Relaxed structures from a DFT study of SiH3OH adsorbed on Mo(110)

They can include metastable forms and reference structures, such as a clean host or a free molecule. Learned potentials proposed many of the starting structures, and made any amorphous part.

A slab (H4Mo64OSi), relaxed in rev-vdW-DF2 with the first 32 atoms held:
70
Lattice="10.9074 0 0 -3.6358 10.2836 0 0 0 25" pbc="T T F"
Mo 0 0 6
Mo 2.727 0 6
Mo 5.454 0 6
Mo 8.181 0 6
Mo -0.909 2.571 6
Mo 1.818 2.571 6
Mo 4.545 2.571 6
Mo 7.272 2.571 6
Mo -1.818 5.142 6
Mo 0.909 5.142 6
Mo 3.636 5.142 6
Mo 6.363 5.142 6
Mo -2.727 7.713 6
Mo 0 7.713 6
Mo 2.727 7.713 6
Mo 5.454 7.713 6
Mo 0.909 1.285 8.226
Mo 3.636 1.285 8.226
Mo 6.363 1.285 8.226
Mo 9.089 1.285 8.226
Mo 0 3.856 8.226
Mo 2.727 3.856 8.226
Mo 5.454 3.856 8.226
Mo 8.181 3.856 8.226
Mo -0.909 6.427 8.226
Mo 1.818 6.427 8.226
Mo 4.545 6.427 8.226
Mo 7.272 6.427 8.226
Mo -1.818 8.998 8.226
Mo 0.909 8.998 8.226
Mo 3.636 8.998 8.226
Mo 6.363 8.998 8.226
Mo 4.526 2.554 10.443
Mo 6.371 5.135 10.446
Mo -2.717 7.736 10.441
Mo 2.726 0.001 10.472
Mo 10.905 0.002 10.456
Mo 1.814 2.574 10.457
Mo 7.265 2.578 10.479
Mo 9.99 2.578 10.456
Mo 0.911 5.142 10.457
Mo 3.641 5.141 10.465
Mo 9.08 5.147 10.48
Mo 0.002 7.709 10.47
Mo 2.731 7.709 10.462
Mo 5.456 7.708 10.466
Mo 1.82 10.282 10.468
Mo 4.546 10.281 10.455
Mo 0.905 1.287 12.595
Mo 3.631 1.289 12.595
Mo 6.367 1.261 12.592
Mo 9.094 1.259 12.601
Mo 0.024 3.856 12.602
Mo 2.711 3.868 12.604
Mo 5.419 3.867 12.647
Mo -0.886 6.432 12.592
Mo 1.824 6.43 12.609
Mo 4.519 6.451 12.623
Mo 7.254 6.454 12.648
Mo -1.824 9.007 12.593
Mo 0.912 8.999 12.598
Mo 3.635 8.997 12.61
Mo 6.347 9.013 12.604
Mo 8.277 3.785 12.685
H 7.634 6.381 14.427
H 5.554 3.623 14.452
Si 6.559 5.027 14.619
O 7.997 4.051 14.93
H 7.835 3.181 15.341
H 6.041 5.4 15.969

A slab (H4Mo64OSi), relaxed in rev-vdW-DF2 with the first 32 atoms held:
70
Lattice="10.9074 0 0 -3.6358 10.2836 0 0 0 25" pbc="T T F"
Mo 0 0 6
Mo 2.727 0 6
Mo 5.454 0 6
Mo 8.181 0 6
Mo -0.909 2.571 6
Mo 1.818 2.571 6
Mo 4.545 2.571 6
Mo 7.272 2.571 6
Mo -1.818 5.142 6
Mo 0.909 5.142 6
Mo 3.636 5.142 6
Mo 6.363 5.142 6
Mo -2.727 7.713 6
Mo 0 7.713 6
Mo 2.727 7.713 6
Mo 5.454 7.713 6
Mo 0.909 1.285 8.226
Mo 3.636 1.285 8.226
Mo 6.363 1.285 8.226
Mo 9.089 1.285 8.226
Mo 0 3.856 8.226
Mo 2.727 3.856 8.226
Mo 5.454 3.856 8.226
Mo 8.181 3.856 8.226
Mo -0.909 6.427 8.226
Mo 1.818 6.427 8.226
Mo 4.545 6.427 8.226
Mo 7.272 6.427 8.226
Mo -1.818 8.998 8.226
Mo 0.909 8.998 8.226
Mo 3.636 8.998 8.226
Mo 6.363 8.998 8.226
Mo 1.796 2.554 10.447
Mo 3.645 5.136 10.444
Mo 5.463 7.739 10.448
Mo 5.455 -0.001 10.457
Mo 8.176 0.003 10.457
Mo 10.905 0.001 10.473
Mo 4.526 2.568 10.471
Mo 7.265 2.575 10.46
Mo 9.994 2.574 10.456
Mo -1.817 5.14 10.457
Mo 0.916 5.139 10.468
Mo 6.359 5.16 10.469
Mo -2.722 7.711 10.472
Mo 0.006 7.709 10.465
Mo 2.732 7.708 10.468
Mo -0.906 10.279 10.473
Mo 0.9 1.284 12.593
Mo 3.646 1.262 12.593
Mo 6.379 1.254 12.618
Mo 9.084 1.289 12.596
Mo 5.543 3.797 12.648
Mo -0.034 3.866 12.609
Mo 8.215 3.852 12.618
Mo -0.892 6.427 12.611
Mo 1.795 6.439 12.63
Mo 7.298 6.427 12.591
Mo 4.533 6.467 12.65
Mo -1.82 9.001 12.603
Mo 0.915 8.981 12.611
Mo 3.614 9.025 12.61
Mo 6.363 9.005 12.594
Mo 2.682 3.849 12.655
H 2.947 3.465 14.407
H 4.88 6.369 14.438
H 5.435 3.877 14.496
Si 4.034 4.864 14.505
O 3.847 5.055 16.136
H 3.33 4.374 16.596

A slab (H4Mo64OSi), relaxed in rev-vdW-DF2 with the first 32 atoms held:
70
Lattice="10.9074 0 0 -3.6358 10.2836 0 0 0 25" pbc="T T F"
Mo 0 0 6
Mo 2.727 0 6
Mo 5.454 0 6
Mo 8.181 0 6
Mo -0.909 2.571 6
Mo 1.818 2.571 6
Mo 4.545 2.571 6
Mo 7.272 2.571 6
Mo -1.818 5.142 6
Mo 0.909 5.142 6
Mo 3.636 5.142 6
Mo 6.363 5.142 6
Mo -2.727 7.713 6
Mo 0 7.713 6
Mo 2.727 7.713 6
Mo 5.454 7.713 6
Mo 0.909 1.285 8.226
Mo 3.636 1.285 8.226
Mo 6.363 1.285 8.226
Mo 9.089 1.285 8.226
Mo 0 3.856 8.226
Mo 2.727 3.856 8.226
Mo 5.454 3.856 8.226
Mo 8.181 3.856 8.226
Mo -0.909 6.427 8.226
Mo 1.818 6.427 8.226
Mo 4.545 6.427 8.226
Mo 7.272 6.427 8.226
Mo -1.818 8.998 8.226
Mo 0.909 8.998 8.226
Mo 3.636 8.998 8.226
Mo 6.363 8.998 8.226
Mo 1.84 2.587 10.444
Mo 5.446 7.687 10.442
Mo -0.008 0.019 10.463
Mo 2.725 0.003 10.468
Mo 5.459 0.006 10.456
Mo -0.89 2.587 10.454
Mo 4.555 2.57 10.454
Mo 7.28 2.568 10.464
Mo 0.907 5.145 10.466
Mo 3.639 5.144 10.47
Mo 6.366 5.139 10.457
Mo 9.086 5.146 10.458
Mo -0.002 7.717 10.465
Mo 2.725 7.715 10.471
Mo 8.173 7.72 10.471
Mo 4.553 10.273 10.469
Mo 0.913 1.294 12.646
Mo 3.67 1.266 12.615
Mo 6.333 1.284 12.629
Mo 5.445 3.837 12.591
Mo -0.012 3.864 12.601
Mo 2.692 3.855 12.595
Mo 8.156 3.905 12.617
Mo -0.91 6.446 12.61
Mo 1.828 6.413 12.612
Mo 4.541 6.412 12.593
Mo 7.292 6.4 12.613
Mo 6.362 8.944 12.639
Mo -1.776 8.971 12.646
Mo 0.918 8.979 12.605
Mo 3.616 8.991 12.589
Mo 8.993 1.347 12.668
H 2.224 0.442 13.731
Si 10.394 0.338 14.496
H 8.824 1.119 14.479
H 6.223 9.034 14.489
O 10.678 0.332 16.124
H 0.191 1.131 16.482
